Relaxed surfaces of N3Ti4Ga2 (P-3m1)

Miller indices refer to the conventional cell with roughly a = 3.0 Å, c = 14.1 Å. A slab's termination, or an adsorbate's site, needn't be the most stable one. Unless it was free, the lattice is the bulk crystal's, which may come from another functional.

A (0001) slab (2 Ga, 3 N and 4 Ti atoms), relaxed in r2SCAN with the first 3 atoms held:
9
Lattice="2.9912 0 0 -1.4956 2.5904 0 0 0 26.2662" pbc="T T F"
Ti 1.496 0.863 11.883
N 0 0 13.133
Ti 0 1.727 14.383
Ga 1.496 0.863 7.353
Ti 0 0 9.538
N 0 1.727 10.68
N 1.496 0.863 15.586
Ti 0 0 16.728
Ga 0 1.727 18.913

A (01-13) slab (10 Ga, 15 N and 20 Ti atoms), relaxed in r2SCAN:
45
Lattice="2.9912 0 0 -1.4956 15.8588 0 0 0 24.7369" pbc="T T F"
N 1.496 10.306 7.62
Ti 0 8.968 7.692
Ga 1.496 6.645 7.93
Ti 0 11.79 7.912
N 1.496 13.275 7.879
Ga 0 4.14 8.009
N 0 0.363 8.061
Ti 0 14.721 8.141
Ti 1.496 1.724 8.311
Ti 1.496 10.181 9.767
N 0 11.607 9.912
Ti 1.496 13.064 10.055
N 0 14.565 10.125
Ti 0 0.229 10.244
Ga 1.496 5.289 10.161
Ga 0 7.903 10.216
N 1.496 1.667 10.371
Ti 0 3.044 10.551
Ti 0 11.511 11.956
N 1.496 12.896 12.149
Ga 1.496 9.256 12.34
Ti 0 14.376 12.254
N 0 0 12.368
Ga 0 6.602 12.397
Ti 1.496 1.483 12.483
N 0 2.963 12.588
Ti 1.496 4.348 12.781
Ti 1.496 12.815 14.186
N 0 14.192 14.366
Ga 1.496 7.955 14.521
Ti 1.496 15.63 14.493
N 1.496 1.294 14.612
Ga 0 10.57 14.576
Ti 0 2.795 14.682
N 1.496 4.252 14.824
Ti 0 5.678 14.97
Ti 0 14.135 16.426
Ti 1.496 1.137 16.596
Ga 1.496 11.719 16.728
N 1.496 15.496 16.676
Ti 1.496 4.069 16.825
Ga 0 9.214 16.806
N 0 2.583 16.858
Ti 1.496 6.891 17.045
N 0 5.553 17.117

A (01-15) slab (12 Ga, 18 N and 24 Ti atoms), relaxed in r2SCAN:
54
Lattice="2.9912 0 0 -1.4956 18.9438 0 0 0 27.0189" pbc="T T F"
Ga 1.496 4.685 7.436
Ti 0 2.505 8.241
N 1.496 1.108 8.337
N 0 17.161 8.832
Ti 1.496 18.624 8.751
Ga 0 6.354 9.124
N 0.001 14.218 9.246
Ti 1.496 15.726 9.199
Ti 1.496 12.93 9.592
Ti 1.496 4.304 10.135
N 0 2.91 10.246
Ga 0.001 10.755 10.413
Ti 1.496 1.496 10.494
N 1.496 18.929 10.713
Ga 1.493 8.41 11.019
Ti 0 17.447 10.998
N 1.496 16 11.2
Ti 0.001 14.593 11.36
Ti -0.001 6.152 11.878
N 1.495 4.732 12.121
Ti 0 3.253 12.33
Ga 1.497 12.476 12.28
N 1.496 1.764 12.594
Ti 0 0.269 12.846
Ga -0.001 10.038 12.953
N 0 17.761 13.086
Ti 1.496 16.372 13.22
Ti 1.495 7.885 13.799
N 0 6.496 13.933
Ga 0.001 14.219 14.066
Ti 1.495 5.044 14.173
N 0 3.55 14.425
Ti 1.496 2.06 14.689
Ga 1.494 11.781 14.739
N 0 0.581 14.898
Ti 0.001 18.106 15.141
Ti -0.001 9.664 15.659
N 1.495 8.257 15.819
Ti 0 6.81 16.021
Ga 1.498 15.847 16
N 1.495 5.328 16.306
Ti 0 3.817 16.524
Ga -0.001 13.502 16.606
N 1.496 2.404 16.773
Ti 0 1.009 16.883
Ti 1.495 11.327 17.427
Ti 1.495 8.531 17.82
N -0.001 10.039 17.773
Ga 0 17.903 17.895
N 0 7.096 18.187
Ti 1.495 5.633 18.267
N 0 4.205 18.682
Ti 1.495 2.809 18.778
Ga 0 0.628 19.583
